Relaxed surfaces of BaGe6 (R-3m)

Miller indices refer to the conventional cell with roughly a = 4.1 Å, c = 36.5 Å. A slab's termination, or an adsorbate's site, needn't be the most stable one. Unless it was free, the lattice is the bulk crystal's, which may come from another functional.

A (10-17) slab (4 Ba and 24 Ge atoms), relaxed in r2SCAN+rVV10:
28
Lattice="4.0749 0 0 -2.0375 14.6249 0 0 0 26.2087" pbc="T T F"
Ge 0 0.977 8.137
Ge 2.037 7.048 8.238
Ge 2.037 13.118 8.387
Ba 0 4.268 8.467
Ge 0 7.963 9.226
Ge 0 12.179 9.388
Ge 2.037 1.28 9.651
Ge 0 10.034 10.671
Ge 2.037 3.425 10.885
Ge 0 13.954 11.121
Ba 2.037 6.475 11.721
Ge 2.037 9.902 12.143
Ge 0 3.463 12.398
Ge 2.037 13.939 12.464
Ge 0 1.402 13.745
Ge 2.037 11.879 13.811
Ge 0 5.439 14.066
Ba 0 8.866 14.488
Ge 2.037 1.387 15.088
Ge 0 11.917 15.324
Ge 2.037 5.308 15.538
Ge 0 14.061 16.557
Ge 2.037 3.162 16.821
Ge 2.037 7.379 16.982
Ba 2.037 11.074 17.742
Ge 0 2.223 17.822
Ge 0 8.293 17.971
Ge 2.037 14.365 18.072

A (1 0 -1 13) slab (10 Ba and 60 Ge atoms), relaxed in r2SCAN+rVV10 with the first 28 atoms held:
70
Lattice="8.1498 0 0 -2.0375 19.492 0 0 0 26.7412" pbc="T T F"
Ge 0 15.059 11.611
Ge 4.075 15.059 11.611
Ge 0 8.815 11.924
Ge 4.075 8.815 11.924
Ge 2.037 19.353 11.869
Ge 6.112 19.353 11.869
Ba 0 5.537 12.276
Ba 4.075 5.537 12.276
Ge 0 2.26 12.629
Ge 4.075 2.26 12.629
Ge 0 11.213 12.683
Ge 4.075 11.213 12.683
Ge 2.037 15.507 12.942
Ge 6.112 15.507 12.942
Ge 2.037 17.828 13.8
Ge 6.112 17.828 13.8
Ge 2.037 2.63 14.058
Ge 6.112 2.63 14.058
Ge 2.037 11.584 14.112
Ge 6.112 11.584 14.112
Ba 2.037 8.306 14.465
Ba 6.112 8.306 14.465
Ge 2.037 5.028 14.818
Ge 6.112 5.028 14.818
Ge 2.037 13.982 14.872
Ge 6.112 13.982 14.872
Ge 0 18.276 15.13
Ge 4.075 18.276 15.13
Ba 6.117 18.315 7.957
Ge 2.016 15.361 8.284
Ge 2.606 10.427 8.387
Ge 6.067 15.293 8.378
Ge -0.009 5.182 8.878
Ge 4.062 5.166 8.871
Ge 5.079 10.774 9.063
Ge 2.044 12.797 9.285
Ge 6.088 6.418 9.422
Ge 6.146 12.959 9.444
Ge 2.035 6.408 9.458
Ge 0.036 16.366 9.594
Ge 3.978 16.362 9.587
Ba 2.047 2.592 10.059
Ba 6.1 2.586 10.067
Ge 0.041 18.867 10.344
Ge 4.026 18.862 10.343
Ge 2.058 8.765 10.39
Ge 6.087 8.76 10.431
Ge 0.069 12.775 10.785
Ge 3.982 12.772 10.814
Ge 6.205 1.071 15.927
Ge 1.968 1.068 15.956
Ge 4.1 5.083 16.31
Ge -0.02 5.078 16.352
Ge -0.041 14.468 16.397
Ge 4.124 14.474 16.398
Ba -0.01 11.252 16.682
Ba 4.087 11.257 16.675
Ge -0.036 16.969 17.148
Ge 4.172 16.973 17.154
Ge 4.041 0.885 17.297
Ge 0.002 7.435 17.283
Ge 4.1 7.426 17.32
Ge -0.007 1.046 17.456
Ge 5.109 3.069 17.678
Ge 2.047 8.661 17.863
Ge 6.126 8.677 17.87
Ge 7.581 3.416 18.354
Ge 2.083 18.043 18.363
Ge 6.133 17.974 18.457
Ba 2.033 15.02 18.785

A (0001) slab (1 Ba and 6 Ge atoms), relaxed in r2SCAN+rVV10 with the first 3 atoms held:
7
Lattice="4.0749 0 0 -2.0375 3.529 0 0 0 25.4263" pbc="T T F"
Ge 2.037 1.176 11.126
Ge 0 2.353 12.017
Ba 0 0 14.326
Ge 0 0 7.87
Ge 2.037 1.176 8.589
Ge 2.037 1.176 16.686
Ge 0 2.353 17.476

A (21-37) slab (12 Ba and 72 Ge atoms), relaxed in r2SCAN+rVV10:
84
Lattice="10.7812 0 0 -5.3906 12.4809 0 0 0 30.7435" pbc="T T F"
Ba 2.936 9.34 7.771
Ge -0.185 2.997 8.022
Ge 4.699 5.389 8.208
Ge 0.516 7.433 8.637
Ge 1.387 1.228 8.662
Ba -0.972 12.142 8.74
Ge 7.293 1.577 8.841
Ge -1.489 8.799 8.787
Ge 5.287 7.79 9.133
Ge 6.382 3.819 9.34
Ge 0.619 5.049 9.344
Ge 9.689 1.211 9.786
Ge 3 4.72 9.913
Ge -3.193 7.577 10.033
Ba -4.616 10.77 10.333
Ge 2.925 2.326 10.453
Ge 1.359 8.991 10.487
Ge 7.726 5.278 10.785
Ge 5.45 1.908 10.929
Ge 3.763 8.199 11.173
Ge -0.732 4.828 11.357
Ge -2.205 9.256 11.744
Ba 2.347 11.953 11.764
Ge -0.734 2.466 11.927
Ge 3.748 5.86 11.939
Ge 1.563 1.709 12.445
Ge 0.046 8.571 12.541
Ge 6.073 5.269 12.591
Ge 4.588 9.711 13.016
Ge 6.097 2.88 13.189
Ge 0.016 6.198 13.222
Ba -1.443 12.172 13.211
Ge -3.861 9.003 13.72
Ge 8.407 2.082 13.785
Ge 2.282 5.513 13.855
Ge 0.862 10.085 14.349
Ge 6.922 6.611 14.432
Ge 2.253 3.106 14.453
Ba 5.393 12.463 14.627
Ge 3.137 9.291 15.029
Ge 4.543 2.359 15.128
Ge -1.577 5.926 15.051
Ge -3.003 10.455 15.616
Ge 9.184 3.523 15.714
Ge 3.117 6.887 15.692
Ba 6.929 0.351 16.117
Ge 5.399 6.202 16.311
Ge -0.713 9.708 16.291
Ge 0.679 2.728 16.395
Ge -0.742 7.3 16.889
Ge 5.401 3.811 17.024
Ge 3.914 10.732 16.959
Ba 2.983 0.641 17.533
Ge 1.524 6.616 17.522
Ge 6.224 9.933 17.554
Ge 7.733 3.103 17.727
Ge 1.495 4.243 18.203
Ge 6.249 7.545 18.152
Ge -0.023 11.104 18.298
Ge -2.208 6.954 18.804
Ge 2.274 10.348 18.816
Ba 9.975 0.86 18.979
Ge 3.745 3.557 18.999
Ge 2.272 7.986 19.387
Ge 8.559 4.615 19.571
Ge -3.91 10.905 19.814
Ge 4.595 7.535 19.959
Ge 0.181 3.823 20.257
Ge -1.385 10.487 20.291
Ba 6.156 2.043 20.411
Ge 4.733 5.236 20.71
Ge -1.459 8.094 20.83
Ge 2.633 11.602 20.957
Ge 0.921 7.765 21.399
Ge 5.94 8.994 21.403
Ge 7.034 5.024 21.611
Ge 5.028 11.237 21.903
Ba 2.512 0.671 22.004
Ge 3.029 4.014 21.957
Ge 1.024 5.38 22.107
Ge 0.153 11.586 22.081
Ge -3.159 7.424 22.536
Ge 1.725 9.816 22.722
Ba -1.395 3.474 22.972

A (1 1 -2 12) slab (7 Ba and 42 Ge atoms), relaxed in r2SCAN+rVV10:
49
Lattice="7.058 0 0 2.3527 14.5776 0 0 0 26.7323" pbc="T T F"
Ge 5.778 0.583 8.013
Ge 7.326 12.649 8.023
Ba 6.081 9.446 8.072
Ge 7.15 5.933 8.448
Ge 4.811 6.005 8.455
Ge 5.131 12.74 9.049
Ge 3.987 1.83 9.131
Ge 3.542 10.912 9.463
Ge 3.611 4.171 9.814
Ba 2.44 7.855 9.783
Ge 2.223 0.333 9.922
Ge 8.289 11.657 10.162
Ge 6.894 0.827 10.271
Ge 1.203 4.737 10.311
Ge 7.096 9.71 11.2
Ge 7.072 2.896 11.599
Ge 8.246 13.623 11.611
Ba 5.884 6.666 11.656
Ge 4.716 10.375 11.687
Ge 5.876 14.214 11.961
Ge 4.703 3.573 12.077
Ge 3.512 8.502 12.907
Ge 4.677 12.4 13.078
Ge 3.536 1.697 13.327
Ba 2.353 5.465 13.366
Ge 8.227 9.233 13.405
Ge 2.381 13.108 13.654
Ge 1.194 2.428 13.826
Ge 7.061 7.357 14.655
Ge 8.24 11.293 14.771
Ge 7.047 0.555 15.045
Ba 5.88 4.263 15.076
Ge 4.692 8.034 15.133
Ge 5.87 11.885 15.121
Ge 4.667 1.22 15.532
Ge 3.502 6.193 16.421
Ge 4.869 10.103 16.461
Ge 5.827 13.85 16.571
Ge 2.483 10.597 16.811
Ba 2.265 3.075 16.95
Ge 1.094 6.759 16.918
Ge 1.163 0.018 17.27
Ge 7.776 9.1 17.602
Ge 8.985 12.768 17.683
Ge 6.952 4.925 18.277
Ge 4.613 4.997 18.284
Ba 5.682 1.484 18.66
Ge 5.985 10.347 18.719
Ge 6.79 12.858 18.709

A (1 0 -1 13) slab (10 Ba and 60 Ge atoms), relaxed in r2SCAN+rVV10 with the first 28 atoms held:
70
Lattice="8.1498 0 0 -2.0375 19.492 0 0 0 26.3883" pbc="T T F"
Ge 0 15.059 11.611
Ge 4.075 15.059 11.611
Ge 0 8.815 11.924
Ge 4.075 8.815 11.924
Ge 2.037 19.353 11.869
Ge 6.112 19.353 11.869
Ba 0 5.537 12.276
Ba 4.075 5.537 12.276
Ge 0 2.26 12.629
Ge 4.075 2.26 12.629
Ge 0 11.213 12.683
Ge 4.075 11.213 12.683
Ge 2.037 15.507 12.942
Ge 6.112 15.507 12.942
Ge 2.037 17.828 13.8
Ge 6.112 17.828 13.8
Ge 2.037 2.63 14.058
Ge 6.112 2.63 14.058
Ge 2.037 11.584 14.112
Ge 6.112 11.584 14.112
Ba 2.037 8.306 14.465
Ba 6.112 8.306 14.465
Ge 2.037 5.028 14.818
Ge 6.112 5.028 14.818
Ge 2.037 13.982 14.872
Ge 6.112 13.982 14.872
Ge 0 18.276 15.13
Ge 4.075 18.276 15.13
Ba 2.048 18.205 7.929
Ba 6.116 18.346 8.009
Ge 2.033 15.123 8.233
Ge 6.144 15.244 8.228
Ge 1.456 10.361 8.364
Ge 4.079 5.159 8.846
Ge 0.02 5.128 8.853
Ge -0.998 10.681 9.086
Ge 2.017 12.711 9.336
Ge 6.089 12.893 9.379
Ge 6.134 6.341 9.477
Ge 2.042 6.364 9.474
Ge 0.02 16.243 9.535
Ge 4.081 16.243 9.531
Ba 2.05 2.662 10.026
Ba 6.115 2.668 10.034
Ge 2.015 8.734 10.39
Ge 6.134 8.692 10.442
Ge 0.023 18.837 10.376
Ge 4.061 18.845 10.374
Ge 0.052 12.783 10.817
Ge 4.035 12.773 10.78
Ge 6.163 1.078 15.934
Ge 2.056 1.068 15.956
Ge 4.098 5.079 16.306
Ge -0.024 5.033 16.353
Ge -0.005 14.386 16.423
Ge 4.085 14.396 16.412
Ba 0.006 11.254 16.78
Ba 4.076 11.263 16.785
Ge 0.144 16.826 17.105
Ge 3.945 16.831 17.122
Ge -0.003 7.398 17.266
Ge 4.098 7.418 17.29
Ge 4.063 0.84 17.403
Ge 0.024 1.048 17.36
Ge 5.076 3.059 17.644
Ge 6.118 17.936 17.677
Ge 2.04 8.614 17.86
Ge 6.129 8.644 17.867
Ge 7.55 3.382 18.371
Ge 2.053 17.876 18.483

A (1 1 -2 15) slab (14 Ba and 84 Ge atoms), relaxed in r2SCAN+rVV10:
98
Lattice="14.1159 0 0 -1.1763 15.8072 0 0 0 26.8445" pbc="T T F"
Ba 6.262 9.196 7.727
Ge 0.295 11.836 8.066
Ge 7.359 12.035 8.206
Ge 1.086 14.311 8.444
Ge 8.173 14.454 8.47
Ge 12.236 11.666 9.085
Ba 2.31 6.829 9.235
Ge 10.645 9.802 9.205
Ge 5.112 11.83 9.191
Ge 3.568 3.5 9.334
Ba 9.605 6.709 9.334
Ge 3.544 9.898 9.269
Ge 10.652 3.441 9.386
Ge 1.225 3.569 9.431
Ge 8.307 3.605 9.5
Ge -0.74 15.292 9.689
Ge 6.319 15.357 9.755
Ge 1.188 10.544 10.035
Ge 8.391 10.586 10.102
Ge 11.621 13.703 10.234
Ge 4.544 13.821 10.375
Ge 0.074 1.688 10.716
Ge 7.124 1.746 10.742
Ge 2.146 14.236 10.722
Ge 9.274 14.237 10.745
Ba 5.872 5.398 10.804
Ba 12.979 5.353 10.844
Ge -0.024 8.477 10.775
Ge 7.13 8.499 10.786
Ge 4.68 2.232 11.132
Ge 11.759 2.192 11.169
Ge 4.736 9.088 11.402
Ge 11.748 9.103 11.407
Ge 1.184 12.259 11.785
Ge 8.225 12.319 11.814
Ge 12.934 12.858 12.207
Ge 3.518 0.297 12.294
Ge 3.481 7.093 12.347
Ge 5.871 12.862 12.286
Ge 10.618 0.269 12.355
Ge 10.615 7.069 12.404
Ba 2.339 3.975 12.668
Ba 9.407 3.977 12.711
Ge 1.176 0.894 12.919
Ge 8.264 0.895 12.939
Ge 8.261 7.745 12.927
Ge 1.141 7.806 12.941
Ge 4.67 10.896 13.082
Ge 11.731 10.917 13.078
Ge 2.385 11.556 13.766
Ge 9.446 11.577 13.763
Ge 0.001 5.772 13.925
Ge 7.028 5.771 13.906
Ge 5.855 14.728 13.917
Ge 12.975 14.667 13.903
Ba 5.886 2.688 14.133
Ba 12.953 2.69 14.177
Ge 3.5 15.403 14.44
Ge 4.675 6.396 14.49
Ge 10.635 15.38 14.497
Ge 11.774 6.369 14.551
Ge 1.182 9.614 14.637
Ge 8.245 9.611 14.559
Ge 5.891 10.153 15.031
Ge 12.932 10.214 15.059
Ge 2.367 13.37 15.437
Ge 9.38 13.385 15.443
Ge 10.612 4.433 15.712
Ge 3.534 4.473 15.675
Ba 2.314 1.313 16
Ba 9.42 1.267 16.04
Ge 8.168 4.919 16.103
Ge 1.102 4.977 16.129
Ge 4.842 8.235 16.1
Ge 11.97 8.237 16.122
Ge 0.024 13.996 16.069
Ge 6.986 13.974 16.059
Ge 9.572 8.652 16.469
Ge 2.495 8.77 16.611
Ge 5.725 11.887 16.743
Ge 12.928 11.929 16.81
Ge 7.797 7.116 17.09
Ge 0.74 7.18 17.156
Ge 6.985 3.061 17.345
Ge -0.048 3.097 17.414
Ge 4.64 3.225 17.458
Ge 11.724 3.166 17.511
Ba 4.511 15.764 17.51
Ge 10.572 12.575 17.575
Ge 3.471 12.67 17.639
Ba 11.806 15.644 17.61
Ge 9.004 10.642 17.654
Ge 1.88 10.806 17.76
Ge 5.943 8.019 18.374
Ge 13.029 8.161 18.4
Ge 6.757 10.438 18.638
Ge -0.295 10.637 18.778
Ba 7.854 13.277 19.117

A (0 1 -1 11) slab (5 Ba and 30 Ge atoms), relaxed in r2SCAN+rVV10 with the first 14 atoms held:
35
Lattice="4.0749 0 0 2.0375 17.7065 0 0 0 28.8509" pbc="T T F"
Ge 2.037 17.218 12.078
Ge 4.075 9.767 12.718
Ge 2.037 8.299 12.87
Ge 4.075 4.041 13.481
Ba 2.037 12.203 13.602
Ge 2.037 2.658 13.724
Ge 2.037 16.106 14.335
Ge 4.075 14.639 14.487
Ge 2.037 7.188 15.127
Ge 4.075 5.72 15.279
Ge 2.037 1.462 15.89
Ba 4.075 9.624 16.011
Ge 4.075 0.079 16.133
Ge 4.075 13.527 16.744
Ge 4.075 15.09 7.746
Ge 2.037 13.944 8.462
Ba 2.037 17.638 8.663
Ge 2.037 2.223 9.726
Ge 4.075 3.488 10.208
Ge 2.037 12.252 10.261
Ge 4.075 10.875 10.498
Ge 2.037 6.876 10.819
Ba 4.075 14.853 11.22
Ge 4.075 5.565 11.42
Ge 2.037 0.952 11.955
Ge 2.037 12.115 17.113
Ge 4.075 4.152 17.185
Ge 2.037 2.925 17.908
Ge 2.037 16.412 18.135
Ba 2.037 6.454 18.445
Ge 4.075 15.183 18.697
Ge 4.075 8.784 19.304
Ge 2.037 10.138 19.332
Ge 2.037 12.546 19.672
Ge 4.075 13.632 20.651

A (01-18) slab (4 Ba and 24 Ge atoms), relaxed in r2SCAN+rVV10 with the first 12 atoms held:
28
Lattice="4.0749 0 0 0 15.3181 0 0 0 26.2652" pbc="T T F"
Ge 0 1.576 11.142
Ge 0 6.269 11.815
Ge 2.037 4.844 12.196
Ba 2.037 8.814 12.306
Ge 2.037 12.785 12.415
Ge 0 11.359 12.796
Ge 0 0.734 13.469
Ge 2.037 14.726 13.927
Ge 2.037 4.101 14.6
Ge 0 2.676 14.98
Ba 0 6.646 15.09
Ge 0 10.616 15.2
Ge 2.037 4.123 8.481
Ge 2.037 9.099 8.953
Ge 0 5.341 9.257
Ge 0 7.765 9.302
Ba 0 11.554 9.435
Ge 0 15.118 9.363
Ge 2.037 14.084 10.328
Ge 2.037 2.91 10.651
Ge 2.037 9.206 15.575
Ge 2.037 13.553 16.185
Ge 0 12.37 16.986
Ge 2.037 0.484 17.063
Ge 0 1.798 17.4
Ge 2.037 7.999 17.715
Ba 2.037 4.276 18.034
Ge 0 6.914 18.538
